Relaxed crystal structures

Ag2AlBS4 (I-4), relaxed in HSE06:
{"group": "I-4", "cell": {"a": 5.594, "c": 9.565}, "sites": [["Ag", "2a", 0, 0, 0], ["Ag", "2c", 0, 0.5, 0.25], ["Al", "2b", 0, 0, 0.5], ["B", "2d", 0, 0.5, 0.75], ["S", "8g", 0.1807, 0.2791, 0.6355]]}

BeAl2S4 (I-42m), relaxed in HSE06:
{"group": "I-42m", "cell": {"a": 5.167, "c": 10.076}, "sites": [["Be", "2a", 0, 0, 0], ["Al", "4d", 0, 0.5, 0.25], ["S", "8i", 0.2399, 0.2399, 0.1173]]}

BeAl2S4 (I-4), relaxed in HSE06:
{"group": "I-4", "cell": {"a": 5.096, "c": 10.305}, "sites": [["Be", "2a", 0, 0, 0], ["Al", "2b", 0, 0, 0.5], ["Al", "2c", 0, 0.5, 0.25], ["S", "8g", 0.2427, 0.2347, 0.1226]]}

ZnAlBS4 (I-4), relaxed in HSE06:
{"group": "I-4", "cell": {"a": 5.377, "c": 9.125}, "sites": [["Zn", "2a", 0, 0, 0], ["Al", "2b", 0, 0, 0.5], ["B", "2c", 0, 0.5, 0.25], ["S", "8g", 0.2101, 0.2772, 0.3597]]}

AgCuAl2S4 (I-42m), relaxed in HSE06:
{"group": "I-42m", "cell": {"a": 5.301, "c": 11.352}, "sites": [["Ag", "2a", 0, 0, 0], ["Cu", "2b", 0, 0, 0.5], ["Al", "4d", 0, 0.5, 0.25], ["S", "8i", 0.2346, 0.2346, 0.3636]]}

AgCuAl2S4 (I-4), relaxed in HSE06:
{"group": "I-4", "cell": {"a": 5.529, "c": 10.471}, "sites": [["Ag", "2a", 0, 0, 0], ["Al", "2b", 0, 0, 0.5], ["Cu", "2c", 0, 0.5, 0.25], ["Al", "2d", 0, 0.5, 0.75], ["S", "8g", 0.279, 0.2639, 0.1319]]}
